Relaxed surfaces of SiH16Li12 (I-43m)

Miller indices refer to the conventional cell with roughly a = 8.1 Å. A slab's termination, or an adsorbate's site, needn't be the most stable one. Unless it was free, the lattice is the bulk crystal's, which may come from another functional.

A (110) slab (32 H, 24 Li and 2 Si atoms), relaxed in r2SCAN with the first 22 atoms held:
58
Lattice="6.9778 0 0 -2.3259 6.5787 0 0 0 25.2157" pbc="T T F"
Li 2.954 1.581 10.979
Li 0.506 3.312 10.979
H 4.102 3.29 11.037
H 1.735 4.964 11.037
H 1.776 0.001 11.141
H -0.591 1.675 11.141
Li 5.158 0.023 11.199
Li -1.698 4.871 11.199
Li 5.338 2.424 12.439
Li 0.506 5.84 12.439
Li 0.506 0.716 12.478
H 4.102 0.777 12.488
H -0.635 4.126 12.488
H 4.102 5.801 12.486
H 1.832 2.591 12.727
Li 5.28 0.127 13.938
H 6.343 1.616 13.938
Si 2.326 3.289 13.938
H 3.808 3.289 13.938
H 1.832 4.687 13.938
Li -1.64 5.02 13.938
H -0.591 6.519 13.938
H 4.098 5.796 6.825
H 6.479 1.383 7.904
H -0.856 6.57 7.904
Si 4.632 6.551 7.972
H 4.138 3.123 8.268
H 1.565 4.943 8.268
Li 3.125 1.697 8.396
Li 0.558 3.512 8.396
H 4.221 5.969 9.27
Li 2.865 4.052 9.444
H 1.755 2.482 9.502
H 4.023 0.81 9.701
Li 5.167 2.565 9.722
H -0.577 4.063 9.701
Li 0.695 5.727 9.722
H 1.845 2.609 15.162
H 4.108 0.761 15.385
Li 5.343 2.416 15.415
H -0.652 4.127 15.385
Li 0.497 5.842 15.415
Li 0.514 0.727 15.455
H 4.088 5.782 15.452
Li 5.133 0.033 16.678
H 6.371 1.677 16.723
Li -1.68 4.85 16.678
H -0.542 6.566 16.723
H 4.21 3.225 16.837
H 1.637 5.044 16.837
Li 2.975 1.505 16.983
Li 0.428 3.306 16.983
Li 2.791 3.947 17.576
H 1.826 2.582 17.82
Li 5.296 2.366 18.104
Li 0.465 5.782 18.104
H 4.191 0.716 18.221
H -0.722 4.19 18.221
